Relaxed surfaces of Ba10CuB5N12 (P42/mnm)

Miller indices refer to the conventional cell with roughly a = 11.7 Å, c = 8.1 Å. A slab's termination, or an adsorbate's site, needn't be the most stable one. Unless it was free, the lattice is the bulk crystal's, which may come from another functional.

A (001) slab (20 B, 40 Ba, 4 Cu and 48 N atoms), relaxed in r2SCAN:
112
Lattice="11.7048 0 0 0 11.7048 0 0 0 31.9205" pbc="T T F"
Ba 8.57 0.166 8.143
Ba 11.539 3.135 8.143
Ba 0.166 8.57 8.143
Ba 3.135 11.539 8.143
N 9.209 2.496 8.737
N 2.496 9.209 8.737
Cu 0 0 9.296
N 1.304 1.304 9.308
N 10.4 10.4 9.308
Ba 3.162 3.162 9.689
Ba 8.543 8.543 9.689
B 5.852 0 10.024
N 4.757 0.786 10.029
B 8.989 2.715 10.038
N 0.786 4.757 10.029
B 0 5.852 10.024
N 10.919 6.948 10.029
B 2.715 8.989 10.038
N 6.948 10.919 10.029
N 4.908 4.908 10.408
B 5.852 5.852 10.357
N 6.797 6.797 10.408
N 8.837 2.868 11.363
N 2.868 8.837 11.363
Ba 5.994 2.946 11.878
Ba 8.759 5.711 11.878
Ba 2.946 5.994 11.878
Ba 5.711 8.759 11.878
Ba 2.909 0.104 11.965
Ba 0.104 2.909 11.965
Ba 11.601 8.796 11.965
Ba 8.796 11.601 11.965
N 2.885 2.885 12.418
N 8.82 8.82 12.418
B 2.942 2.942 13.767
B 8.763 8.763 13.767
B 5.852 0 13.946
N 6.886 0.87 13.947
N 10.835 4.818 13.947
B 0 5.852 13.946
N 0.87 6.886 13.947
N 4.818 10.835 13.947
B 0 0 13.998
N 10.758 0.947 13.983
Ba 8.886 2.819 14.036
N 7.127 4.578 13.974
Cu 5.852 5.852 13.956
N 4.578 7.127 13.974
Ba 2.819 8.886 14.036
N 0.947 10.758 13.983
N 2.978 2.978 15.115
N 8.727 8.727 15.115
Ba 5.876 2.966 15.806
Ba 8.739 5.829 15.806
Ba 2.966 5.876 15.806
Ba 5.829 8.739 15.806
Ba 2.886 0.024 16.114
Ba 0.024 2.886 16.114
Ba 11.681 8.818 16.114
Ba 8.818 11.681 16.114
N 8.83 2.875 16.806
N 2.875 8.83 16.806
N 1.275 1.275 17.947
Ba 3.034 3.034 17.884
N 4.905 4.905 17.938
B 5.852 5.852 17.923
N 6.8 6.8 17.938
Ba 8.671 8.671 17.884
N 10.43 10.43 17.947
Cu 0 0 17.964
B 5.852 0 17.975
N 4.983 1.034 17.974
N 1.034 4.983 17.974
B 0 5.852 17.975
N 10.671 6.722 17.974
N 6.722 10.671 17.974
B 8.794 2.91 18.153
B 2.91 8.794 18.153
N 8.738 2.967 19.502
N 2.967 8.738 19.502
Ba 2.907 0.142 20.043
Ba 0.142 2.907 20.043
Ba 5.956 2.944 19.955
Ba 8.761 5.749 19.955
Ba 2.944 5.956 19.955
Ba 5.749 8.761 19.955
Ba 11.563 8.798 20.043
Ba 8.798 11.563 20.043
N 2.985 2.985 20.557
N 8.72 8.72 20.557
N 10.76 0.945 21.512
N 0.945 10.76 21.512
B 0 0 21.563
B 5.852 0 21.897
N 6.638 1.096 21.892
B 3.137 3.137 21.882
N 10.609 5.066 21.892
B 0 5.852 21.897
N 1.096 6.638 21.892
B 8.568 8.568 21.882
N 5.066 10.609 21.892
Ba 9.014 2.69 22.232
Ba 2.69 9.014 22.232
N 7.157 4.548 22.612
Cu 5.852 5.852 22.624
N 4.548 7.157 22.612
N 3.356 3.356 23.183
N 8.348 8.348 23.183
Ba 5.686 2.718 23.777
Ba 2.718 5.686 23.777
Ba 8.987 6.019 23.777
Ba 6.019 8.987 23.777

A (100) slab (10 B, 20 Ba, 2 Cu and 24 N atoms), relaxed in r2SCAN:
56
Lattice="8.1347 0 0 0 11.7048 0 0 0 27.428" pbc="T T F"
B 4.067 8.424 8.123
Ba 0 9.181 8.057
Ba 2.143 5.897 8.183
Ba 5.992 5.897 8.183
N 2.717 8.364 8.158
N 5.418 8.364 8.158
N 4.067 4.744 9.355
N 0 6.847 9.584
N 0 10.446 10.224
N 4.067 1.156 10.668
Ba 2.237 2.855 10.728
Ba 5.898 2.855 10.728
B 0 6.047 10.684
B 0 11.664 10.793
Cu 4.067 5.807 10.864
Ba 2.13 8.765 10.949
Ba 6.005 8.765 10.949
B 4.067 11.64 11.188
N 0 1.15 11.433
N 0 5.252 11.762
N 4.067 10.47 11.852
N 4.067 6.964 12.252
Ba 0 3.007 13.427
N 2.72 3.026 13.536
B 4.067 3.024 13.543
N 5.415 3.026 13.536
Ba 2.001 0.07 13.7
Ba 6.134 0.07 13.7
Ba 2.066 5.922 13.728
Ba 6.068 5.922 13.728
B 0 8.877 13.885
N 1.348 8.879 13.892
N 6.787 8.879 13.892
Ba 4.067 8.859 14.001
N 0 1.112 15.176
N 0 4.618 15.576
N 4.067 11.105 15.666
N 4.067 7.002 15.995
B 0 5.788 16.24
Ba 1.937 2.912 16.479
Ba 6.198 2.912 16.479
B 4.067 5.811 16.635
Cu 0 11.659 16.564
B 4.067 0.195 16.744
Ba 1.83 8.707 16.7
Ba 6.304 8.707 16.7
N 0 7.008 16.76
N 4.067 4.594 17.204
N 4.067 0.994 17.843
N 0 10.596 18.073
Ba 1.925 0.045 19.244
Ba 6.21 0.045 19.244
N 1.351 2.511 19.27
N 6.784 2.511 19.27
B 0 2.572 19.305
Ba 4.067 3.329 19.371

A (101) slab (20 B, 40 Ba, 4 Cu and 48 N atoms), relaxed in r2SCAN with the first 42 atoms held:
112
Lattice="11.7048 0 0 0 14.254 0 0 0 29.1199" pbc="T T F"
Ba 8.817 5.82 12.216
Ba 8.74 12.947 12.216
B 8.826 2.278 12.292
Ba 2.888 5.701 12.299
B 8.731 9.405 12.292
Ba 2.965 12.828 12.299
Ba 3.04 2.146 12.384
Ba 2.812 9.273 12.384
N 0.945 0.63 13.437
N 4.905 0.615 13.448
N 8.826 3.047 13.397
N 0.948 7.742 13.448
N 4.908 7.757 13.437
N 8.731 10.174 13.397
Ba 0.073 3.389 13.906
Ba 5.78 10.516 13.906
B 0 6.964 13.989
B 5.852 6.964 13.989
B 0 14.091 13.989
B 5.852 14.091 13.989
Ba 5.925 3.411 14.072
Ba 11.632 10.538 14.072
N 6.797 6.17 14.54
N 10.757 6.185 14.529
N 6.8 13.312 14.529
N 10.76 13.297 14.54
N 2.974 3.753 14.58
N 2.879 10.88 14.58
Ba 8.892 4.654 15.594
Ba 8.665 11.781 15.594
Ba 8.74 1.099 15.678
B 2.973 4.522 15.686
Ba 8.817 8.226 15.678
B 2.879 11.649 15.686
Ba 2.965 0.98 15.761
Ba 2.888 8.107 15.761
N 7.126 3.203 16.602
N 10.432 10.33 16.602
N 10.739 2.934 16.789
N 2.974 5.29 16.792
N 6.819 10.061 16.789
N 2.879 12.417 16.792
Ba 8.473 7.007 8.822
Ba 9.084 14.134 8.822
N 1.872 1.672 8.915
N 3.98 8.799 8.915
Ba 2.549 4.114 9.113
Ba 3.303 11.241 9.113
B 2.702 0.757 9.407
Ba 8.644 3.597 9.381
B 3.151 7.884 9.407
Ba 8.913 10.724 9.381
N 10.106 5.643 9.853
N 7.451 12.77 9.853
N 2.421 7.014 10.14
N 3.431 14.141 10.14
N 6.865 5.397 10.212
N 10.692 12.524 10.212
B 5.824 4.616 10.604
B 0.028 11.743 10.604
Ba 5.844 0.701 10.707
Cu 11.436 4.623 10.663
Ba 0.009 7.828 10.707
Cu 6.121 11.75 10.663
Ba 0.11 1.151 10.8
Ba 5.742 8.278 10.8
N 4.823 3.818 11.02
N 1.03 10.945 11.02
N 8.851 1.532 11.141
N 8.706 8.659 11.141
N 1.111 3.748 11.427
N 4.742 10.875 11.427
Cu 5.829 2.115 17.225
Ba 5.89 5.813 17.196
Cu 0.023 9.242 17.225
Ba 11.667 12.94 17.196
B 0.043 2.206 17.298
B 5.809 9.333 17.298
Ba 0.107 5.632 17.414
Ba 5.745 12.759 17.414
N 8.776 6.283 17.705
N 8.781 13.41 17.705
N 4.555 1.048 17.934
N 1.035 1.462 17.854
N 1.297 8.175 17.934
N 4.817 8.589 17.854
B 8.64 0.072 18.677
B 8.917 7.199 18.677
Ba 3.155 3.323 18.861
Ba 2.698 10.45 18.861
Ba 8.309 3.798 19.27
Ba 3.098 6.86 19.348
Ba 9.248 10.925 19.27
Ba 2.755 13.987 19.348
N 8.523 1.016 19.618
N 9.034 8.143 19.618
N 5.527 5.789 19.848
N 0.325 12.916 19.848
N 1.168 5.314 19.92
N 4.685 12.441 19.92
B 0.097 4.542 20.243
B 5.756 11.669 20.243
Ba 11.019 1.24 20.252
B 5.478 4.521 20.295
Ba 6.539 8.367 20.252
B 0.375 11.648 20.295
N 10.7 3.822 20.407
N 6.857 10.949 20.407
Ba 6.083 0.755 20.469
N 5.411 3.205 20.51
Ba 11.474 7.882 20.469
N 0.441 10.332 20.51

A (211) slab (30 B, 60 Ba, 6 Cu and 72 N atoms), relaxed in r2SCAN with the first 72 atoms held:
168
Lattice="14.254 0 0 4.9691 17.7619 0 0 0 30.0885" pbc="T T F"
N 4.193 5.15 12.319
N 12.985 11.109 12.302
N 11.051 4.806 12.427
N 5.858 11.046 12.373
Ba 2.473 3.034 12.92
Ba 13.155 3.048 13.033
B 12.216 11.94 13.031
N 8.229 14.842 13.03
Ba 9.6 2.884 13.091
Ba 6.028 2.997 13.09
N 8.997 8.922 13.08
N 16.108 8.912 13.075
B 5.089 11.878 13.102
Ba 8.631 11.94 13.145
Ba 15.758 11.991 13.087
N 15.626 14.781 13.385
N 0.957 0.861 13.802
N 8.069 0.855 13.793
N 4.321 12.709 13.831
N 11.448 12.772 13.759
Ba 13.349 8.69 14.04
B 2.648 8.704 14.149
B 9.775 8.704 14.149
Ba 15.834 17.475 14.149
B 5.132 17.585 14.149
B 12.259 17.585 14.149
Ba 8.685 17.696 14.149
Ba 6.2 8.719 14.258
N 8.101 4.636 14.539
N 15.228 4.699 14.467
N 18.593 16.548 14.496
N 11.481 16.554 14.505
N 3.924 2.628 14.913
Ba 3.791 5.417 15.211
Ba 10.918 5.468 15.153
B 14.46 5.531 15.196
N 3.441 8.496 15.223
N 10.553 8.487 15.218
Ba 13.522 14.411 15.208
Ba 9.95 14.525 15.207
N 11.32 2.567 15.268
B 7.333 5.469 15.267
Ba 6.395 14.361 15.265
Ba 17.077 14.375 15.378
N 13.691 6.363 15.925
N 8.499 12.602 15.871
N 6.564 6.3 15.996
N 15.356 12.259 15.979
Ba 1.48 2.354 16.27
Ba 10.943 11.294 16.321
Cu 4.969 2.335 16.35
Ba 8.459 2.317 16.43
B 12.096 2.335 16.35
Ba 3.964 11.139 16.379
Cu 7.454 11.216 16.35
B 14.581 11.216 16.35
N 13.805 10.174 16.721
N 8.343 16.133 16.704
N 6.408 9.831 16.829
N 15.47 16.07 16.775
Ba 12.084 8.058 17.322
N 12.872 2.104 17.432
Ba 8.512 8.072 17.435
B 7.574 16.964 17.433
Ba 4.957 7.908 17.493
Ba 15.639 8.021 17.492
N 4.354 13.946 17.482
N 11.466 13.936 17.477
B 14.701 16.902 17.504
Ba 11.116 17.015 17.489
Ba 18.243 16.965 17.547
N 6.015 2.043 17.787
N 3.636 5.997 8.587
Ba 11.706 15.723 8.627
Ba 6.191 6.363 8.702
Ba 13.594 6.477 8.715
N 11.045 6.792 8.849
Ba 16.371 15.58 9.037
N 6.259 3.929 9.15
B 2.767 6.848 9.117
B 9.777 7.073 9.135
N 13.294 4.064 9.176
Ba 3.721 3.618 9.602
N 8.596 7.424 9.682
N 16.147 7.68 9.736
N 10.848 13.494 9.672
N 17.904 13.566 9.718
Ba 10.79 4.098 9.803
B 14.27 3.559 9.926
B 7.205 3.569 10.013
B 9.847 12.621 9.95
B 17.066 12.562 10.045
Ba 6.323 13.095 9.993
Ba 13.414 12.822 10.145
N 13.789 15.404 10.151
N 8.852 11.785 10.313
N 16.208 11.599 10.43
N 17.736 17.202 10.438
N 10.827 17.316 10.387
Ba 14.555 9.494 10.568
N 0.973 3.114 10.767
Ba 7.509 9.483 10.807
Ba 1.068 0.296 10.868
B 4.97 0.398 10.958
Ba 8.396 0.381 11.031
N 8.121 3.265 10.958
Ba 11.002 8.914 10.971
B 11.978 0.336 11.061
Ba 3.717 9.259 11.135
N 6.506 15.377 11.056
N 13.207 7.618 11.539
N 4.123 1.221 11.602
N 5.693 7.303 11.619
N 11.202 1.188 11.748
Cu 14.699 15.119 11.823
B 4.937 6.221 11.951
Ba 15.527 6.237 11.98
B 7.387 15.141 12.033
Ba 10.8 15.089 11.952
Ba 8.413 6.062 12.066
Cu 12.15 6.196 12.059
Ba 18.197 15.047 12.127
N 3.091 5.649 17.82
N 10.411 5.911 17.893
N 1.79 0.041 18.108
Ba 13.718 4.668 18.051
N 8.963 0.01 18.208
B 9.683 4.839 18.236
B 2.649 4.485 18.317
Ba 6.186 4.775 18.321
Ba 15.703 13.528 18.468
B 5.164 13.588 18.502
B 12.326 13.858 18.508
Ba 8.949 13.651 18.617
N 8.95 3.813 18.701
N 3.197 9.734 18.756
N 2.109 3.428 18.943
N 9.431 10.843 18.873
Ba 3.812 1.288 19.324
B 10.268 9.927 19.374
Ba 6.832 10.524 19.41
Ba 11.214 2.218 19.534
N 13.211 13.832 19.523
B 16.748 10.477 19.62
N 5.925 13.279 19.574
N 14.405 7.127 19.706
N 11.094 8.909 19.718
Ba 7.517 1.742 19.798
N 7.533 7.655 19.802
B 6.396 7.044 20.195
Ba 6.3 16 20.21
N 8.913 16.118 20.236
N 18.188 17.456 20.219
N 5.248 6.363 20.305
Ba 13.825 16.2 20.428
B 10.13 16.63 20.42
N 11.279 17.34 20.372
Ba 14.46 1.992 20.454
N 12.79 4.002 20.506
Ba 2.665 6.266 20.533
Ba 10.116 6.63 20.509
Ba 13.653 9.317 20.452
N 16.026 11.276 20.456
Cu 13.533 5.704 20.635
Cu 17.126 16.061 20.68
N 16.039 14.55 21.108
Ba 3.749 12.975 21.274
Ba 14.366 12.9 21.667
